Relaxed structures from a DFT study of an In dangling bond (backed by two As and one O) near the interface of HfO2 on In-terminated InAs(001)

They can include metastable forms and reference structures, such as a clean host or a free molecule. Learned potentials proposed many of the starting structures, and made any amorphous part.

A reaction's end (As40H3Hf42In48O95, charge +1), relaxed in HSE06:
228
Lattice="12.2171 0 0 0 12.2171 0 -0.5656 0.4822 28.2393" pbc="T T T"
O 1.023 0.723 0.068
In 5.885 3.27 0.228
In 0.092 2.675 0.411
In 8.615 6.886 0.395
In 9.328 11.909 0.456
In 2.79 6.546 0.751
In 2.907 0.036 0.86
As 10.673 7.94 1.614
As 7.398 4.883 1.713
As 10.442 1.613 1.849
As 1.308 4.645 1.799
As 7.398 10.786 1.8
As 4.561 8.031 1.875
As 4.6 1.667 1.965
As 1.298 10.64 2.089
In 11.92 6.222 3.228
In 2.965 3.221 3.332
In 8.905 3.284 3.262
In 9.053 9.264 3.26
In 12.013 0.114 3.414
In 5.934 6.322 3.369
In 6.026 0.103 3.458
In 2.933 9.244 3.541
As 1.397 1.676 4.841
As 10.482 4.705 4.838
As 7.517 1.708 4.901
As 4.416 4.772 4.888
As 1.31 7.646 4.86
As 7.53 7.79 4.866
As 10.478 10.8 4.899
As 4.468 10.831 4.981
In 12.07 3.192 6.346
In 9.006 0.135 6.422
In 2.89 0.157 6.411
In 5.938 3.213 6.39
In 2.85 6.216 6.435
In 8.986 6.225 6.397
In 6.015 9.287 6.433
In 12.063 9.259 6.359
As 10.579 1.644 7.897
As 4.404 1.693 7.934
As 7.453 4.722 7.944
As 4.443 7.747 7.901
As 10.526 7.753 7.907
As 1.409 10.765 7.899
As 1.315 4.715 7.962
As 7.52 10.81 7.984
In 9.031 3.169 9.376
In 2.97 9.273 9.449
In -0.147 12.273 9.387
In 5.924 12.343 9.416
In 2.871 3.209 9.459
In 5.921 6.249 9.473
In -0.185 6.286 9.48
In 9.035 9.231 9.492
As 1.33 1.619 10.905
As 7.521 1.62 10.877
As 10.449 4.759 10.947
As 4.351 4.781 11.008
As 7.45 7.748 11.05
As 1.409 7.791 11.001
As 10.68 10.67 10.986
As 4.515 10.762 11.005
In -0.245 3.164 12.342
In 6.038 3.258 12.307
In 9.024 12.178 12.297
In 2.897 12.313 12.36
In 8.935 6.206 12.582
In 2.829 6.292 12.621
In 0.093 9.342 12.679
In 6.012 9.269 12.67
As 4.553 1.63 13.667
As 10.254 1.714 13.734
As 1.292 4.539 13.982
As 10.727 7.547 14.031
As 7.329 4.681 14.128
As 7.791 10.719 14.124
As 4.27 7.926 14.184
As 1.542 11.061 14.214
In 3.132 3.131 15.21
In 6.021 12.355 15.18
In -0.307 0.514 15.275
In 8.537 2.754 15.488
In 11.601 5.487 15.493
In 5.56 6.067 15.488
In 9.761 9.398 15.556
H 7.251 8.226 15.686
In 3.193 9.717 15.942
O 11.168 10.894 16.017
O 10.093 4.164 16.097
O 3.902 4.878 16.064
H 7.594 7.748 16.165
O 5.12 10.813 16.217
O 6.663 1.711 16.463
O 2.68 1.727 16.596
O -0.158 2.036 16.791
O 9.389 1.764 17.186
O 1.499 9.277 17.318
O 10.636 8.486 17.412
O 5.58 6.344 17.64
O 8.372 6.546 17.648
O 11.763 5.443 17.661
Hf 10.681 3.27 17.822
O 4.069 9.086 17.803
Hf -0.269 10.242 17.77
Hf 1.44 1.767 18.033
Hf 3.832 5.301 18.069
Hf 5.629 10.386 18.173
Hf 5.811 1.842 18.293
O 4.652 3.375 18.319
O 0.751 11.987 18.291
Hf 10.181 6.769 18.448
O 7.504 11.433 18.482
O 4.878 12.313 18.501
O 2.236 3.937 18.552
O 10.071 10.936 18.577
O 2.265 6.564 18.684
Hf 9.033 0.548 18.792
O 6.955 8.936 18.82
Hf 7.024 6.842 19.003
O 9.718 4.652 19.116
Hf 2.528 8.705 19.087
O 0.066 3.15 19.199
O 7.527 2.062 19.278
Hf 0.728 5.216 19.44
O 10 2.173 19.632
O 2.56 1.316 19.683
O 0.415 9.665 19.672
Hf 8.6 10.009 19.717
O 8.987 7.816 19.834
O 2.86 10.62 19.769
O 11.707 6.943 19.899
O 4.312 5.144 20.041
O 7.199 5.104 20.056
Hf 3.437 3.249 20.246
O 4.301 7.953 20.185
O 5.319 10.461 20.231
Hf 8.444 3.552 20.313
O 5.01 1.913 20.428
Hf 1.2 11.55 20.435
Hf 4.213 12.145 20.466
O 11.707 0.35 20.579
O 8.978 11.886 20.713
O 2.096 4.941 20.981
Hf 11.502 2.425 21.104
O 1.784 7.887 21.08
O 10.181 9.572 21.224
Hf -0.111 8.462 21.26
O -0.329 4.601 21.384
Hf 3.413 6.543 21.406
O 6.833 7.346 21.407
Hf 5.561 8.937 21.527
O 7.627 9.792 21.67
O 1.186 2.563 21.838
O 2.62 12.213 21.834
O 5.772 12.366 21.903
O 6.932 3.324 22.012
O 9.696 3.292 21.969
O 8.827 5.891 22.028
Hf 8.833 7.988 21.993
Hf 10.534 11.553 22.084
O 0.364 10.479 22.159
O 3.701 2.942 22.277
Hf 6.854 5.335 22.313
O 4.954 5.666 22.484
Hf 5.478 1.983 22.597
O 10.817 7.477 22.622
O 11.121 1.213 22.694
Hf 10.511 5.133 22.813
O 4.17 8.096 22.783
Hf 1.363 4.516 22.885
Hf 2.291 1.502 23.244
O 5.553 10.127 23.249
Hf 7.113 11.44 23.186
O 2.689 5.92 23.297
O 8.997 12.28 23.401
O 0.031 5.666 23.846
O 8.562 8.108 23.948
Hf 9.812 1.966 24.013
O 10.817 10.663 24.046
O 4.066 1.088 24.078
O 6.664 1.076 24.089
O 11.04 3.548 24.134
O 0.964 0.448 24.335
O 1.828 3.208 24.317
O 6.778 5.39 24.312
Hf 4.504 6.182 24.411
Hf 0.694 10.616 24.385
Hf 4.222 9.281 24.577
O 9.775 5.789 24.651
O 0.344 8.609 24.698
O 2.716 10.624 24.717
Hf 10.553 7.847 24.791
O 8.328 3.044 24.864
O 7.726 10.572 24.976
O 5.721 7.851 25.06
O 3.15 7.674 25.261
O 4.085 4.587 25.405
O 10.627 0.958 25.532
Hf 11.497 4.826 25.749
Hf 7.445 8.608 25.719
Hf 9.589 11.22 25.668
Hf 8.207 4.897 25.879
Hf 6.986 1.836 25.957
O 9.662 9.15 26.026
Hf 3.886 12.281 26.001
Hf 1.306 7.373 26.096
O 5.012 10.448 26.07
O 1.308 5.346 26.217
O 11.483 6.846 26.243
Hf 0.352 1.018 26.295
Hf 2.517 3.706 26.28
O 0.229 11.132 26.334
O 2.41 1.487 26.392
O 0.191 3.129 26.62
O 8.041 6.787 26.6
O 8.22 0.516 26.665
O 5.268 1.262 26.686
O 9.91 4.416 26.905
O 6.857 3.651 26.956
H 2.888 6.708 27.395
O 6.918 8.921 27.666
O 10.1 11.182 27.674
O 0.996 8.443 27.75
O 3.502 11.523 27.867
O 3.375 4.036 27.98
In -0.391 10.025 28.191
In 5.192 10.136 28.221
